Relaxed surfaces of BaCu2O4 (Cmmm)

Miller indices refer to the conventional cell with roughly a = 5.3 Å, b = 7.0 Å, c = 5.8 Å. A slab's termination, or an adsorbate's site, needn't be the most stable one. Unless it was free, the lattice is the bulk crystal's, which may come from another functional.

A (201) slab (10 Ba, 20 Cu and 40 O atoms), relaxed in r2SCAN+rVV10:
70
Lattice="7.25 0 0 0.5646 12.214 0 0 0 27.9109" pbc="T T F"
O 1.035 2.063 8.616
O 6.202 5.869 8.617
O 4.942 8.17 8.616
O 2.859 11.976 8.617
Cu 2.759 1.511 8.795
Cu 6.666 7.618 8.795
Ba 3.588 5.933 9.34
Ba 7.495 12.04 9.34
O 4.312 0.751 9.512
O 2.955 3.229 9.511
O 0.969 6.858 9.512
O 6.863 9.336 9.511
Cu 1.339 2.767 10.255
Cu 6.958 5.746 10.256
Cu 5.246 8.874 10.255
Cu 3.615 11.853 10.256
O 7.123 1.979 11.017
O 5.504 4.936 11.017
O 3.78 8.086 11.017
O 2.162 11.042 11.017
Ba 4.502 2.465 11.653
Ba 1.159 8.572 11.653
O 1.834 3.143 11.976
O 0.292 5.96 11.977
O 5.742 9.25 11.976
O 4.199 12.067 11.977
Cu 0.451 2.228 12.721
Cu 6.027 5.287 12.721
Cu 4.358 8.335 12.721
Cu 2.684 11.394 12.721
O 6.257 1.423 13.477
O 4.57 4.504 13.477
O 2.914 7.53 13.477
O 1.228 10.611 13.477
Ba 1.943 5.032 13.955
Ba 5.85 11.139 13.955
O 0.972 2.534 14.434
O 6.566 5.56 14.434
O 4.879 8.641 14.434
O 3.223 11.667 14.434
Cu 6.778 1.728 15.19
Cu 5.109 4.776 15.19
Cu 3.435 7.835 15.19
Cu 1.767 10.883 15.19
O 5.394 0.814 15.935
O 3.594 4.103 15.934
O 2.051 6.921 15.935
O 7.501 10.21 15.934
Ba 2.727 1.492 16.258
Ba 6.634 7.599 16.258
O 0.106 1.978 16.894
O 5.631 5.128 16.894
O 4.013 8.085 16.894
O 2.289 11.235 16.894
Cu 5.89 1.19 17.655
Cu 4.178 4.318 17.655
Cu 2.547 7.297 17.655
Cu 0.835 10.425 17.655
O 4.273 0.728 18.4
O 2.917 3.206 18.399
O 0.931 6.835 18.4
O 6.824 9.313 18.399
Ba 0.298 4.13 18.571
Ba 4.205 10.237 18.571
Cu 4.47 2.445 19.116
Cu 1.127 8.552 19.116
O 6.194 1.893 19.294
O 4.934 4.195 19.294
O 2.851 8 19.294
O 1.591 10.302 19.294
